Relaxed crystal structures

HfGe2 (Cmcm), relaxed in PBE:
{"group": "Cmcm", "cell": {"a": 3.835, "b": 14.974, "c": 3.792}, "sites": [["Hf", "4c", 0, 0.1048, 0.25], ["Ge", "4c", 0, 0.4389, 0.25], ["Ge", "4c", 0, 0.7498, 0.25]]}

HfSi2 (Cmcm), relaxed in PBE:
{"group": "Cmcm", "cell": {"a": 3.679, "b": 14.599, "c": 3.663}, "sites": [["Hf", "4c", 0, 0.1055, 0.25], ["Si", "4c", 0, 0.4457, 0.25], ["Si", "4c", 0, 0.7498, 0.25]]}

WSi2 (Cmcm), relaxed in PBE:
{"group": "Cmcm", "cell": {"a": 3.451, "b": 15.559, "c": 3.366}, "sites": [["W", "4c", 0, 0.1288, 0.25], ["Si", "4c", 0, 0.4389, 0.25], ["Si", "4c", 0, 0.7479, 0.25]]}

WAl2 (Cmcm), relaxed in PBE:
{"group": "Cmcm", "cell": {"a": 3.729, "b": 13.285, "c": 3.702}, "sites": [["W", "4c", 0, 0.0958, 0.25], ["Al", "4c", 0, 0.4302, 0.25], ["Al", "4c", 0, 0.748, 0.25]]}

TaWB (Cmcm), relaxed in PBE:
{"group": "Cmcm", "cell": {"a": 3.269, "b": 14.978, "c": 3.18}, "sites": [["Ta", "4c", 0, 0.0857, 0.25], ["B", "4c", 0, 0.4652, 0.25], ["W", "4c", 0, 0.2998, 0.25]]}

Ta2B (Cmcm), relaxed in PBE:
{"group": "Cmcm", "cell": {"a": 3.298, "b": 15.626, "c": 3.194}, "sites": [["Ta", "4c", 0, 0.0826, 0.25], ["B", "4c", 0, 0.4672, 0.25], ["Ta", "4c", 0, 0.3028, 0.25]]}

TaW2 (Cmcm), relaxed in PBE:
{"group": "Cmcm", "cell": {"a": 3.219, "b": 13.705, "c": 4.549}, "sites": [["Ta", "4c", 0, 0.083, 0.25], ["W", "4c", 0, 0.4136, 0.25], ["W", "4c", 0, 0.7528, 0.25]]}

Ta2Os (Cmcm), relaxed in PBE:
{"group": "Cmcm", "cell": {"a": 3.189, "b": 13.758, "c": 4.589}, "sites": [["Os", "4c", 0, 0.0817, 0.25], ["Ta", "4c", 0, 0.4187, 0.25], ["Ta", "4c", 0, 0.7479, 0.25]]}

WOs2 (Cmcm), relaxed in PBE:
{"group": "Cmcm", "cell": {"a": 2.789, "b": 14.426, "c": 4.445}, "sites": [["W", "4c", 0, 0.1095, 0.25], ["Os", "4c", 0, 0.4407, 0.25], ["Os", "4c", 0, 0.7771, 0.25]]}
